Relaxed structures: amorphous SiO2/HfO2 with an oxide layer of 75% Ti and 25% Cs

Each slab has the added oxide between SiO2 below and HfO2 above. Learned potentials melted, quenched and relaxed it. DFT then relaxed only its middle, for up to 12 steps.

A slab (Cs2Hf24O109Si24Ti6), relaxed in r2SCAN:
165
Lattice="10.5 0 0 0 10.5 0 0 0 30" pbc="T T F"
O 2.502 4.258 5.447
O 5.231 5.897 5.67
O 10.445 3.09 5.866
Si 3.899 4.96 6.097
O 7.493 2.953 6.291
O 7.966 6.501 6.326
O 4.702 3.563 6.425
Si 1.437 3.488 6.46
Si 9.06 3.06 6.806
Si 6.396 6.218 6.813
O 0.376 6.528 6.839
O 2.119 2.193 7.125
O 3.147 6.063 7.07
Si 6.14 3.351 7.174
Si 9.309 6.097 7.209
O 9.16 4.525 7.451
O 5.918 7.503 7.669
O 9.197 1.808 7.84
O 1.319 4.409 7.82
O 6.425 4.864 7.751
Si 1.668 5.991 7.76
O 5.834 2.175 8.243
O 5.696 10.062 8.408
O 3.481 0.656 8.489
Si 2.323 1.757 8.677
O 9.209 6.753 8.657
Si 6.169 8.598 8.829
Si 5.029 0.92 8.908
O 7.749 8.847 9.02
O 0.892 1.212 9.199
O 1.892 6.64 9.239
Si 9.854 1.72 9.322
O 2.958 2.788 9.766
Si 8.503 7.623 9.785
O 1.138 9.462 9.963
O 9.306 0.441 10.237
O 9.585 3.033 10.161
O 5.469 8.374 10.281
O 5.026 1.286 10.494
O 7.497 6.649 10.563
Si 10.244 9.709 10.778
O 0.905 4.743 10.858
Si 1.893 6.096 10.851
O 9.379 8.365 10.912
Si 3.661 2.035 11.044
O 3.436 5.494 11.183
Si 1.988 9.898 11.3
Si 10.139 3.952 11.381
O 3.201 8.892 11.388
O 2.632 0.884 11.501
O 6.059 4.69 11.464
Si 4.746 8.676 11.684
O 8.788 4.738 11.799
Si 7.399 5.58 11.765
O 1.351 7.097 11.908
O 4.078 3.111 12.146
Si 4.514 4.708 12.095
O 0.568 10 12.195
Cs 7.276 1.878 12.598
O 10.473 2.97 12.65
O 5.183 10.015 12.577
O 4.961 7.53 12.752
O 7.353 6.238 13.229
O 4.734 5.147 13.63
Cs 10.036 7.452 13.98
O 1.782 1.633 14.112
Si 0.666 2.835 14.118
Si 5.001 9.861 14.188
Hf 5.769 6.68 14.342
O 1.266 4.339 14.439
O 3.442 9.273 14.635
O 6.211 8.898 14.706
O 5.124 0.839 14.842
Ti 1.943 0.215 15.292
O 10.083 2.407 15.269
O 0.218 10.323 15.408
O 2.234 6.656 15.462
O 3.623 4.189 15.637
Si 2.212 5.016 15.582
O 7.671 1.386 15.847
O 7.181 6.86 15.947
Si 3.141 8.01 15.869
O 4.593 7.368 16.075
Ti 9.436 0.931 16.222
Ti 6.027 1.047 16.482
O 2.36 1.371 16.607
Ti 6.845 8.455 16.555
O 8.382 9.485 16.749
O 2.235 9.038 16.756
Ti 3.325 2.877 16.877
O 1.689 4.422 17.017
O 5.404 9.862 16.997
O 5.108 2.48 17.113
O 9.771 0.916 18.009
O 6.872 0.541 18.643
O 6.898 8.423 18.602
O 3.245 3.111 18.741
O 6.952 5.736 18.737
O 10.354 5.891 18.706
O 3.413 0.294 18.795
O 7.04 3.298 18.835
O 10.363 3.377 18.835
O 3.522 5.568 18.813
O 3.512 8.363 18.831
O 0.093 8.865 18.816
Hf 8.652 9.812 18.824
Ti 1.964 9.502 18.933
Hf 1.564 4.606 19.045
Hf 5.295 4.557 19.141
Hf 5.166 9.784 19.077
Hf 8.693 4.616 19.189
O 1.456 0.655 20.061
Hf 6.942 1.871 20.23
Hf 10.372 1.907 20.189
Hf 10.445 7.276 20.198
Hf 3.304 1.753 20.258
Hf 3.477 7.008 20.295
Hf 6.969 7.14 20.254
O 8.721 0.727 20.376
O 5.159 0.771 20.497
O 1.646 6.051 20.49
O 5.27 5.953 20.593
O 8.705 6.027 20.606
O 1.794 8.547 20.637
O 8.651 8.54 20.574
O 1.672 3.211 20.705
O 5.137 3.262 20.666
O 5.272 8.494 20.705
O 8.683 3.278 20.755
O 3.436 2.119 22.362
O 6.938 2.121 22.361
O 10.439 2.119 22.362
O 3.438 7.369 22.365
O 6.941 7.37 22.364
O 10.44 7.369 22.364
O 3.443 4.646 22.558
O 6.944 4.648 22.556
O 10.445 4.646 22.558
O 3.442 9.895 22.558
O 6.943 9.896 22.555
O 10.443 9.895 22.558
Hf 1.693 3.531 22.848
Hf 5.193 3.532 22.846
Hf 8.693 3.533 22.846
Hf 1.692 8.781 22.849
Hf 5.192 8.783 22.847
Hf 8.692 8.782 22.848
Hf 3.443 0.868 23.946
Hf 6.944 0.869 23.944
Hf 10.443 0.868 23.946
Hf 3.445 6.116 23.948
Hf 6.945 6.117 23.947
Hf 10.445 6.117 23.948
O 1.689 2.161 24.321
O 5.19 2.162 24.317
O 8.69 2.162 24.317
O 1.69 7.411 24.323
O 5.191 7.412 24.32
O 8.693 7.412 24.321
O 1.696 4.969 24.373
O 5.196 4.971 24.372
O 8.694 4.971 24.372
O 1.694 10.22 24.372
O 5.195 10.221 24.371
O 8.693 10.22 24.372

A slab (Cs2Hf24O109Si24Ti6), relaxed in r2SCAN:
165
Lattice="10.5 0 0 0 10.5 0 0 0 29" pbc="T T F"
O 4.016 4.548 5.15
O 9.2 5.596 5.222
O 5.059 8.904 5.231
O 1.372 5.433 5.269
O 3.246 7.139 5.33
O 6.581 5.103 5.356
O 7.426 7.683 5.395
O 5.934 2.507 5.514
O 7.062 10.428 5.468
O 8.515 2.015 5.617
O 2.529 9.743 5.608
Si 2.9 5.617 5.737
O 0.161 3.307 5.79
Si 5.436 4.038 5.822
Si 7.759 6.128 5.804
O 0.315 0.647 5.92
Si 0.003 4.905 5.943
Si 3.629 8.592 5.902
Si 6.535 8.962 5.897
Si 7.073 1.446 6.048
Si 9.963 1.967 6.32
Si 1.467 10.311 6.693
O 5.168 4.098 7.437
O 2.956 5.472 7.363
O 7.894 6.068 7.415
O 0.84 8.974 7.412
O 10.377 5.223 7.542
O 3.792 8.636 7.537
O 6.391 8.9 7.536
O 7.075 1.338 7.666
O 2.117 0.875 7.767
O 9.82 1.981 7.94
O 5.305 6.587 7.896
O 4.625 1.343 8.245
Si 4.356 5.309 8.161
Si 5.158 8.145 8.279
Si 9.157 5.873 8.395
O 9.068 10.048 8.406
Si 10.226 8.925 8.654
Si 8.535 1.05 8.791
O 9.627 7.412 8.833
Si 3.168 1.107 8.948
Si 6.054 1.576 8.992
O 6.177 3.05 9.56
O 7.038 0.519 9.716
O 4.263 4.849 9.714
O 8.879 4.941 9.694
O 2.792 2.413 9.812
O 5.129 8.531 9.857
O 3.229 10.306 9.909
O 8.731 2.181 9.959
O 0.54 3.551 10.132
O 0.333 9.417 10.091
Si 9.449 3.565 10.364
Si 5.396 4.017 10.667
Si 1.649 2.677 10.93
Si 4.233 9.479 10.866
O 1.184 1.168 11.329
Si 0.281 10.345 11.43
O 6.286 4.998 11.464
O 4.768 2.752 11.603
O 5.078 0.063 11.737
O 3.416 8.468 11.838
O 9.32 0.411 11.854
Cs 7.633 7.268 11.942
O 9.249 3.329 11.978
O 7.11 1.712 12.268
O 1.917 3.462 12.328
Si 5.514 1.531 12.367
Si 8.684 1.829 12.43
O 1.166 6.314 12.497
O 0.795 9.334 12.599
Ti 1.943 7.935 12.794
Ti 1.19 4.73 13.448
O 5.216 1.53 13.954
O 9.118 1.827 13.999
O 9.4 7.064 14.464
O 10.282 4.424 14.623
O 2.266 7.88 14.578
O 2.37 5.254 14.705
O 5.675 4.254 15.254
Cs 10.24 9.849 15.383
Ti 5.712 2.403 15.475
Ti 9.274 2.879 15.476
Si 2.281 6.602 15.617
Ti 9.406 6.046 15.766
O 8.264 4.465 15.963
O 7.462 2.028 16.211
O 0.128 2.166 16.327
O 7.556 6.757 16.377
O 4.302 2.102 16.458
Ti 6.613 5.078 16.52
O 0.833 6.62 16.455
O 3.519 6.672 16.619
O 6.318 3.731 17.918
O 2.189 0.694 18.072
O 9.261 0.787 18.149
O 5.843 6.119 18.093
O 9.306 6.077 18.096
O 9.312 8.584 18.145
O 2.228 3.28 18.192
O 5.831 8.651 18.19
O 9.29 3.322 18.252
O 2.261 8.339 18.271
O 5.762 1.054 18.352
Hf 3.822 1.873 18.367
Hf 0.49 1.975 18.389
Hf 7.588 1.989 18.411
Hf 7.576 7.334 18.435
Hf 0.441 7.358 18.433
Hf 4.18 7.407 18.371
O 0.777 5.759 19.595
O 3.877 5.775 19.555
Hf 5.852 4.679 19.662
Hf 9.322 4.666 19.666
Hf 2.24 9.854 19.695
Hf 5.786 10.012 19.726
Hf 9.266 9.952 19.717
Hf 2.332 4.477 19.754
O 0.531 0.529 19.933
O 3.933 0.483 19.92
O 7.564 5.833 19.884
O 7.563 0.567 19.979
O 4.158 3.25 20.029
O 7.495 3.288 20.137
O 7.569 8.54 20.144
O 0.527 3.258 20.156
O 0.485 8.487 20.167
O 4.066 8.497 20.155
O 2.297 4.403 21.809
O 5.799 4.404 21.808
O 9.297 4.403 21.807
O 2.296 9.655 21.82
O 5.798 9.654 21.818
O 9.295 9.655 21.823
O 2.297 1.874 22.008
O 5.794 1.875 22.009
O 9.295 1.876 22.009
O 2.297 7.129 22.013
O 5.795 7.128 22.012
O 9.296 7.128 22.013
Hf 0.546 2.989 22.29
Hf 4.046 2.988 22.292
Hf 7.545 2.99 22.29
Hf 0.546 8.242 22.305
Hf 4.047 8.241 22.303
Hf 7.546 8.242 22.304
Hf 2.296 0.406 23.402
Hf 5.795 0.403 23.402
Hf 9.294 0.407 23.404
Hf 9.295 5.649 23.395
Hf 2.296 5.65 23.395
Hf 5.795 5.651 23.395
O 4.044 1.549 23.823
O 0.546 1.551 23.819
O 7.544 1.551 23.821
O 0.546 4.355 23.765
O 4.047 4.354 23.765
O 7.548 4.356 23.765
O 0.546 6.795 23.824
O 4.045 6.795 23.825
O 7.544 6.795 23.823
O 0.547 9.609 23.78
O 4.05 9.607 23.777
O 7.544 9.608 23.779

A slab (Cs2Hf24O109Si24Ti6), relaxed in r2SCAN:
165
Lattice="10.5 0 0 0 10.5 0 0 0 30" pbc="T T F"
O 4.233 2.712 5.537
O 6.726 3.791 5.467
O 1.91 1.123 5.926
O 9.252 4.657 5.963
O 4.84 5.424 6.131
Si 5.255 3.833 6.152
O 0.233 6.815 6.28
O 0.331 9.541 6.302
Si 3.357 1.663 6.453
Si 7.985 3.82 6.495
O 4.16 0.255 6.681
O 8.288 2.269 6.813
O 8.543 8.26 6.755
Si 10.364 5.351 6.918
Si 10.164 8.204 6.915
Si 1.011 0.326 7.028
O 1.026 4.237 7.061
O 6.202 9.382 7.154
O 4.175 7.852 7.287
Si 4.406 6.244 7.496
Si 4.647 9.438 7.534
O 10.489 1.35 7.733
O 2.946 2.609 7.734
O 5.408 3.419 7.748
Si 7.622 9.087 7.808
O 7.623 4.59 7.885
O 3.037 5.492 7.887
Si 8.918 1.454 8.051
Si 2.288 4.052 8.062
O 8.337 10.475 8.145
O 1.908 10.267 8.252
O 9.9 5.67 8.45
O 10.433 8.205 8.529
Si 6.268 4.406 8.738
O 5.475 5.844 8.705
O 4.267 9.809 9.075
O 7.386 8.302 9.194
O 8.599 2.178 9.449
Si 10.288 6.881 9.456
Si 2.712 9.669 9.531
O 1.981 3.947 9.649
O 2.572 8.059 9.77
O 6.644 3.816 10.19
O 0.915 6.253 10.378
O 9.234 7.291 10.623
Si 7.889 2.88 10.711
Si 7.976 8.287 10.684
Si 1.796 5.004 10.848
O 2.344 10.344 10.963
O 8.305 9.814 11.127
Si 3.102 7.454 11.205
O 3.151 5.818 11.281
O 4.553 8.133 11.399
O 8.991 3.768 11.501
O 7.26 1.727 11.659
O 7.001 7.681 11.828
O 1.097 4.221 12.06
Si 7.559 0.245 12.243
O 2.157 8.086 12.361
Si 1.935 9.704 12.438
Si 10.223 3.475 12.543
Si 5.701 8.443 12.477
O 10.499 1.885 12.561
O 6.146 10.016 12.59
O 0.339 9.855 12.716
O 8.558 0.361 13.518
Si 10.175 0.614 13.528
O 2.735 10.399 13.653
O 5.237 7.868 13.891
O 9.884 3.97 14.013
Cs 9.175 7.363 13.97
Cs 3.966 2.87 14.3
O 0.348 0.723 14.982
O 0.719 6.06 15.399
Si 5.819 7.722 15.411
Ti 2.008 10.361 15.432
O 6.393 6.233 15.544
O 7.081 8.766 15.559
Ti 0.081 4.374 15.701
O 6.486 3.454 15.761
O 1.733 8.642 15.87
O 5.664 0.638 16.114
O 1.621 3.825 16.491
O 2.969 0.707 16.581
O 4.863 8.201 16.606
Ti 0.973 7.23 16.746
O 9.243 4.436 16.801
Ti 6.55 2.1 16.895
O 9.801 7.787 16.937
Ti 6.526 9.817 16.954
O 7.962 0.914 17.118
O 4.358 4.345 17.062
Hf 6.303 5.038 17.095
Ti 2.788 4.267 17.845
O 2.404 6.455 17.91
O 7.224 3.426 18.254
O 5.305 2 18.354
O 7.78 6.047 18.43
O 2.557 2.482 18.5
O 5.265 6.214 18.533
O 7.773 9.357 18.46
O 5.255 9.68 18.515
O 2.686 9.459 18.575
Hf 3.667 0.777 18.689
O 10.086 2.508 18.688
O 10.371 6.042 18.706
Hf 3.947 7.822 18.685
O 10.357 9.579 18.722
Hf 9.133 0.679 18.838
Hf 9.086 4.37 18.916
Hf 9.095 7.763 18.881
O 2.28 4.455 19.743
O 7.596 0.927 20.075
Hf 1.17 2.547 20.081
Hf 6.27 2.689 20.101
Hf 1.311 9.515 20.143
Hf 6.472 6.047 20.175
Hf 1.254 6.099 20.172
Hf 6.468 9.589 20.165
O 2.342 0.806 20.282
O 2.451 7.7 20.253
O 7.704 4.356 20.435
O 7.617 7.79 20.381
O 5.066 7.91 20.494
O 5.055 0.819 20.575
O 10.358 0.822 20.59
O 5.145 4.3 20.579
O 10.401 4.283 20.596
O 10.361 7.822 20.568
O 1 2.576 22.239
O 6.25 2.579 22.238
O 0.998 6.067 22.241
O 6.249 6.069 22.241
O 0.996 9.568 22.237
O 6.246 9.572 22.235
O 3.723 2.569 22.439
O 8.971 2.571 22.433
O 3.72 6.067 22.44
O 8.97 6.07 22.436
O 3.718 9.565 22.433
O 8.969 9.571 22.427
Hf 4.832 0.817 22.721
Hf 10.084 0.821 22.719
Hf 4.837 4.319 22.727
Hf 10.087 4.32 22.723
Hf 4.832 7.817 22.723
Hf 10.083 7.819 22.72
Hf 2.248 2.567 23.826
Hf 7.498 2.569 23.823
Hf 2.247 6.064 23.828
Hf 7.498 6.069 23.826
Hf 2.245 9.563 23.824
Hf 7.497 9.569 23.819
O 0.95 0.821 24.193
O 3.39 0.811 24.246
O 6.201 0.823 24.192
O 8.642 0.817 24.244
O 0.953 4.319 24.201
O 6.204 4.322 24.202
O 8.646 4.318 24.246
O 0.95 7.816 24.196
O 6.202 7.824 24.194
O 8.643 7.823 24.245
O 3.396 4.315 24.253
O 3.391 7.817 24.251

A slab (Cs2Hf24O109Si24Ti6), relaxed in r2SCAN:
165
Lattice="10.5 0 0 0 10.5 0 0 0 30" pbc="T T F"
O 2.177 1.953 5.294
O 4.917 3.121 5.556
O 10.025 1.533 5.712
O 7.594 2.522 5.808
O 1.139 9.95 5.814
O 7.888 10.375 5.941
Si 1.027 1.058 6.072
Si 3.613 2.255 6.067
O 4.228 0.771 6.241
O 7.317 7.693 6.338
Si 8.544 1.323 6.357
Si 6.32 3.353 6.393
O 6.665 4.953 6.401
O 0.892 7.412 6.553
O 9.104 5.886 6.674
O 3.289 8.769 6.692
O 0.946 4.78 6.895
Si 1.653 8.799 6.861
Si 7.343 9.203 6.941
Si 7.544 6.204 6.981
Si 0.102 6.146 7.202
Si 4.272 9.977 7.211
O 5.803 9.532 7.333
O 3.107 3.1 7.367
O 1.308 1.248 7.678
O 6.145 2.661 7.872
Si 2.081 4.221 7.902
O 8.712 1.345 8.001
O 8.376 9.32 8.221
O 3.034 5.487 8.258
O 1.35 9.315 8.403
O 3.615 0.023 8.596
O 7.179 6.339 8.56
Si 2.012 0.276 8.789
O 10.498 6.438 8.782
Si 8.544 0.18 9.125
O 1.269 3.719 9.223
Si 6.388 2.159 9.406
O 5.097 4.693 9.513
O 7.122 0.739 9.687
Si 3.809 5.7 9.678
Si 7.478 6.638 10.129
O 4.042 7.153 10.145
O 7.158 3.38 10.204
O 1.736 0.804 10.279
O 5.04 1.897 10.31
Si 10.271 6.447 10.354
O 9.396 10.28 10.434
O 8.813 5.832 10.549
O 7.721 8.186 10.554
Si 1.53 4.198 10.74
Si 6.043 4.429 10.779
O 3.029 4.734 10.854
O 10.338 7.921 11.008
O 0.69 5.485 11.241
O 6.5 5.922 11.215
Si 9.054 8.877 11.209
Si 1.798 1.555 11.699
O 1.003 2.974 11.678
Si 4.813 2.228 11.88
O 5.359 3.746 12.089
O 3.259 2.014 12.159
O 8.762 8.998 12.782
O 1.228 0.603 12.862
Cs 4.088 7.315 12.855
O 5.509 1.333 13.053
O 8.441 0.698 14.046
O 6.398 9.508 13.985
O 3.514 10.157 13.968
Si 8.041 9.621 14.068
Si 1.884 10.307 14.106
Cs 0.047 4.85 14.29
O 1.014 8.944 14.311
Ti 5.194 0.275 14.471
O 7.917 3.35 14.545
O 5.143 4.373 14.851
Si 7.999 1.816 15.121
O 2.63 5.866 15.35
O 8.442 8.85 15.445
Ti 6.783 4.403 15.534
O 1.615 0.491 15.56
O 6.439 1.438 15.58
O 2.42 3.076 15.581
Ti 3.598 4.397 15.845
O 7.37 6.035 16.107
Ti 0.806 8.943 16.182
O 9 1.814 16.348
O 2.691 8.62 16.359
O 5.489 8.733 16.469
O 4.311 0.589 16.566
O 0.697 7.234 16.812
Hf 7.29 7.874 16.83
Hf 2.286 1.647 17.044
Ti 2.485 6.75 16.994
O 6.655 3.624 17.18
O 3.99 5.414 17.362
O 0.066 10.043 17.416
Ti 4.116 9.339 17.46
Hf 5.709 1.845 17.601
O 3.92 2.908 17.625
O 0.597 2.414 17.829
O 7.37 0.684 18.005
Hf 9.466 1.04 18.117
O 8.592 7.66 18.305
O 9.129 4.733 18.357
O 6.095 6.934 18.421
O 3.363 7.766 18.471
O 2.66 0.206 18.575
O 1.86 5.53 18.591
Hf 7.223 5.255 18.702
O 5.304 9.564 18.988
Hf 3.696 4.348 19.135
Hf 0.218 3.987 19.179
O 5.672 4.29 19.554
O 5.662 1.702 19.692
O 9.347 2.389 19.747
O 2.163 3.13 19.732
O 8.951 10.091 19.687
Hf 6.971 0.032 19.87
Hf 2.003 7.194 20.032
Hf 5.246 7.796 20.078
Hf 9.062 8.066 20.17
O 0.751 8.766 20.156
O 0.252 6.111 20.419
O 3.828 6.106 20.402
O 7.665 6.119 20.435
Hf 2.199 10.264 20.446
O 7.078 8.652 20.608
O 3.447 8.739 20.714
O 0.31 3.686 21.345
O 7.398 3.649 21.408
O 3.897 3.663 21.373
O 0.716 0.998 21.465
O 3.54 1.044 21.483
O 7.388 1.134 21.557
Hf 5.671 2.712 21.575
Hf 2.12 2.734 21.803
Hf 9.064 2.682 21.77
O 2.09 7.125 22.172
O 5.591 7.125 22.166
O 9.104 7.121 22.171
Hf 0.361 5.588 22.37
Hf 3.861 5.591 22.369
Hf 7.366 5.589 22.368
O 2.094 9.696 22.848
O 5.6 9.697 22.837
O 2.11 4.602 22.867
O 5.611 4.605 22.866
O 9.11 4.598 22.876
O 9.094 9.692 22.851
Hf 0.34 0.294 23.396
Hf 3.841 0.297 23.385
Hf 7.343 0.296 23.397
O 2.1 1.632 23.551
O 5.599 1.632 23.553
O 9.101 1.628 23.569
Hf 2.097 8.028 23.977
Hf 5.598 8.033 23.972
Hf 9.1 8.024 23.979
O 0.351 6.773 24.115
O 3.851 6.777 24.109
O 7.351 6.779 24.106
O 0.346 9.214 24.697
O 3.853 9.219 24.689
O 7.34 9.217 24.697

A slab (Cs2Hf24O109Si24Ti6), relaxed in r2SCAN:
165
Lattice="10.5 0 0 0 10.5 0 0 0 29" pbc="T T F"
O 7.251 0.693 5.1
O 0.292 7.362 5.131
O 4.544 0.043 5.184
O 9.718 9.804 5.216
O 3.735 7.748 5.325
O 1.915 9.595 5.256
O 0.119 4.393 5.549
O 5.562 2.706 5.574
Si 5.759 1.071 5.737
Si 0.486 8.895 5.7
Si 3.477 9.357 5.706
Si 8.717 0.44 5.832
O 9.642 1.796 5.83
O 4.323 5.068 5.83
Si 0.344 5.976 6.027
Si 3.5 6.407 6.287
Si 5.507 4.121 6.446
Si 10.071 3.192 6.543
O 1.92 6.02 6.505
O 6.832 5.11 6.577
O 9.479 6.137 6.957
O 5.866 0.78 7.333
O 8.721 3.647 7.308
O 0.529 8.757 7.335
O 3.595 9.379 7.335
O 8.28 10.356 7.304
Si 8.234 5.179 7.445
O 4.152 6.838 7.714
O 6.113 8.684 7.72
O 0.654 3.058 7.759
O 5.189 3.599 7.954
Si 6.819 10.139 7.987
Si 4.563 8.34 8.139
O 0.574 0.648 8.331
Si 0.458 9.596 8.707
Si 0.567 2.1 9.031
O 7.86 5.554 8.994
O 7.1 2.393 9.305
Si 5.607 3.042 9.373
O 7.068 10.221 9.556
O 9.748 9.074 9.65
O 1.787 9.382 9.66
O 4.57 8.483 9.769
O 4.471 2.042 9.936
O 9.719 2.105 9.921
O 1.838 2.596 9.861
O 5.806 4.362 10.293
Si 7.278 5.048 10.432
Si 8.246 2.414 10.473
Si 3.088 2.19 10.785
O 8.265 3.917 11.07
Si 1.96 9.848 11.211
Si 7.176 10.324 11.152
Si 9.765 8.819 11.281
O 2.631 0.796 11.428
Si 4.635 8.822 11.36
O 7.06 6.182 11.543
O 7.729 1.308 11.552
O 10.173 7.329 11.722
O 8.262 9.266 11.744
O 5.641 10.097 11.663
O 3.378 3.257 11.92
O 3.107 8.929 11.883
O 0.475 9.787 11.868
O 2.168 5.608 12.111
O 5.247 7.763 12.386
Si 5.926 6.363 12.697
Si 3.251 4.613 12.793
O 4.766 5.251 12.767
Ti 0.718 6.363 12.946
O 10.355 4.925 13.564
O 6.656 6.358 14.137
O 2.894 4.155 14.282
O 1.629 7.209 14.274
Cs 6.09 3.223 14.529
O 9.074 2.643 14.58
O 9.114 7.505 14.562
Si 7.911 6.571 15.137
Ti 9.959 4.165 15.193
O 9.242 10.272 15.463
O 8.434 5.125 15.627
Cs 4.902 10.233 15.57
O 0.956 5.132 16.023
Ti 1.96 6.939 16.044
Ti 9.101 1.537 16.054
Ti 9.252 8.629 16.093
Ti 2.64 4.136 16.162
O 7.516 7.571 16.383
O 0.109 2.675 16.468
O 3.686 2.663 16.5
O 3.451 5.686 16.531
O 7.438 1.892 16.593
O 0.39 7.939 16.64
O 3.144 8.211 16.601
O 9.328 1 18.137
O 2.055 3.782 18.147
O 8.949 8.854 18.056
O 5.581 8.783 18.196
O 5.446 1.035 18.349
O 5.579 3.567 18.299
O 5.636 6.274 18.281
Hf 3.965 7.469 18.305
O 2.037 1.172 18.354
O 8.971 3.5 18.41
O 8.998 6.315 18.421
O 1.924 6.652 18.376
Hf 3.821 2.424 18.512
Hf 7.209 2.412 18.58
Hf 0.336 2.493 18.55
Hf 7.246 7.584 18.583
Hf 0.099 7.523 18.665
O 3.537 9.101 19.549
O 0.394 9.175 19.74
Hf 9.049 10.309 19.733
Hf 5.534 4.954 19.839
Hf 2.061 5.078 19.812
Hf 5.473 10.164 19.754
Hf 8.988 4.901 19.882
Hf 2.047 10.423 19.889
O 0.356 3.904 20.034
O 3.741 3.856 20.022
O 7.326 9.116 19.971
O 7.371 1.113 20.18
O 7.239 3.845 20.162
O 3.807 6.391 20.198
O 3.794 1.084 20.31
O 0.245 1.171 20.293
O 0.275 6.38 20.338
O 7.254 6.388 20.294
O 2.038 5.232 21.948
O 5.537 5.23 21.946
O 9.034 5.232 21.949
O 2.039 10.482 21.945
O 5.536 10.479 21.947
O 9.034 10.482 21.944
O 2.038 2.508 22.141
O 5.536 2.506 22.141
O 9.036 2.508 22.14
O 2.036 7.757 22.139
O 5.536 7.754 22.141
O 9.036 7.756 22.14
Hf 0.286 1.394 22.428
Hf 3.786 1.391 22.432
Hf 7.286 1.391 22.431
Hf 0.285 6.642 22.432
Hf 3.785 6.641 22.43
Hf 7.285 6.641 22.432
Hf 2.038 3.977 23.532
Hf 5.537 3.976 23.53
Hf 9.037 3.977 23.532
Hf 2.037 9.227 23.528
Hf 5.537 9.225 23.53
Hf 9.037 9.227 23.528
O 0.285 0.02 23.898
O 3.786 0.018 23.904
O 7.287 0.018 23.903
O 0.286 5.27 23.905
O 3.787 5.268 23.903
O 7.284 5.268 23.904
O 0.286 2.829 23.956
O 3.786 2.827 23.959
O 7.287 2.827 23.957
O 0.286 8.08 23.956
O 3.785 8.076 23.954
O 7.286 8.077 23.957
